Relaxed crystal structures

LiFePO4 (Cmcm), relaxed in PBE+U:
{"group": "Cmcm", "cell": {"a": 5.662, "b": 8.355, "c": 6.22}, "sites": [["Li", "4c", 0, 0.6627, 0.25], ["Fe", "4a", 0, 0, 0], ["P", "4c", 0, 0.3496, 0.25], ["O", "8f", 0, 0.2453, 0.0449], ["O", "8g", 0.2207, 0.4642, 0.25]]}

Cs2FeO(PO4) (Ama2), relaxed in r2SCAN+U:
{"group": "Ama2", "cell": {"a": 6.163, "b": 10.803, "c": 10.43}, "sites": [["Cs", "4b", 0.25, 0.6143, 0.956], ["Cs", "4b", 0.25, 0.8715, 0.7308], ["Fe", "4a", 0, 0, 0.0908], ["P", "4b", 0.25, 0.1961, 0.9112], ["O", "4b", 0.25, 0.9976, 0.1829], ["O", "8c", 0.0412, 0.1389, 0.9756], ["O", "4b", 0.25, 0.3342, 0.9403], ["O", "4b", 0.25, 0.1599, 0.7699]]}

Cs2FeO(PO4) (Ama2), relaxed in r2SCAN+U:
{"group": "Ama2", "cell": {"a": 6.208, "b": 9.593, "c": 12.353}, "sites": [["Cs", "4b", 0.25, 0.8451, 0.956], ["Cs", "4b", 0.25, 0.8436, 0.6173], ["Fe", "4a", 0, 0, 0.2249], ["P", "4b", 0.25, 0.2359, 0.7982], ["O", "4b", 0.25, 0.0293, 0.1495], ["O", "8c", 0.0464, 0.3345, 0.8082], ["O", "4b", 0.25, 0.1395, 0.8951], ["O", "4b", 0.25, 0.1649, 0.6878]]}

Cs2FeO(PO4) (Cc), relaxed in r2SCAN+U:
{"group": "Cc", "cell": {"a": 12.185, "b": 9.599, "c": 6.211, "beta": 94.59}, "sites": [["Cs", "4a", 0, 0.1503, 0], ["Cs", "4a", 0.15, 0.3485, 0.4982], ["Fe", "4a", 0.3805, 0.0088, 0.3045], ["P", "4a", 0.3052, 0.2591, 0.0108], ["O", "4a", 0.2078, 0.3573, 0.0004], ["O", "4a", 0.2772, 0.1386, 0.8412], ["O", "4a", 0.3122, 0.1853, 0.2399], ["O", "4a", 0.416, 0.3253, 0.9753], ["O", "4a", 0.4563, 0.0331, 0.5698]]}

Cs3FeO(PO4) (Ama2), relaxed in r2SCAN+U:
{"group": "Ama2", "cell": {"a": 6.594, "b": 9.367, "c": 14.112}, "sites": [["Cs", "4b", 0.25, 0.6405, 0.963], ["Cs", "4b", 0.25, 0.1289, 0.2044], ["Cs", "4b", 0.25, 0.1211, 0.7153], ["Fe", "4a", 0, 0, 0.0001], ["P", "4b", 0.25, 0.2588, 0.917], ["O", "4b", 0.25, 0.9353, 0.0583], ["O", "8c", 0.0605, 0.1626, 0.8982], ["O", "4b", 0.25, 0.3762, 0.8397], ["O", "4b", 0.25, 0.3207, 0.018]]}

Rb2FeO(PO4) (Cc), relaxed in r2SCAN+U:
{"group": "Cc", "cell": {"a": 11.603, "b": 9.277, "c": 6.087, "beta": 96.71}, "sites": [["Rb", "4a", 0, 0.1491, 0], ["Rb", "4a", 0.142, 0.3483, 0.4872], ["Fe", "4a", 0.3765, 0.0157, 0.3165], ["P", "4a", 0.2986, 0.2662, 0.0009], ["O", "4a", 0.1969, 0.3683, 0.9761], ["O", "4a", 0.2639, 0.133, 0.8434], ["O", "4a", 0.3097, 0.2014, 0.2441], ["O", "4a", 0.4153, 0.3289, 0.9581], ["O", "4a", 0.4581, 0.036, 0.5905]]}

Cs2FeO(PO4) (Ama2), relaxed in r2SCAN+U:
{"group": "Ama2", "cell": {"a": 6.101, "b": 15.342, "c": 7.615}, "sites": [["Cs", "4b", 0.25, 0.7127, 0.805], ["Cs", "4b", 0.25, 0.9218, 0.5583], ["Fe", "4a", 0, 0, 0.0648], ["P", "4b", 0.25, 0.1435, 0.8329], ["O", "4b", 0.25, 0.9921, 0.1966], ["O", "8c", 0.0409, 0.0999, 0.9175], ["O", "4b", 0.25, 0.2399, 0.8776], ["O", "4b", 0.25, 0.1225, 0.6374]]}

Cs2FeO(PO4) (Cc), relaxed in r2SCAN+U:
{"group": "Cc", "cell": {"a": 7.659, "b": 15.274, "c": 6.031, "beta": 99.69}, "sites": [["Cs", "4a", 0, 0.0792, 0], ["Cs", "4a", 0.2296, 0.2981, 0.9478], ["Fe", "4a", 0.0154, 0.485, 0.3629], ["P", "4a", 0.2798, 0.1418, 0.5312], ["O", "4a", 0.0847, 0.125, 0.5364], ["O", "4a", 0.149, 0.4861, 0.6461], ["O", "4a", 0.3235, 0.2341, 0.4664], ["O", "4a", 0.341, 0.0745, 0.3612], ["O", "4a", 0.3896, 0.1202, 0.771]]}
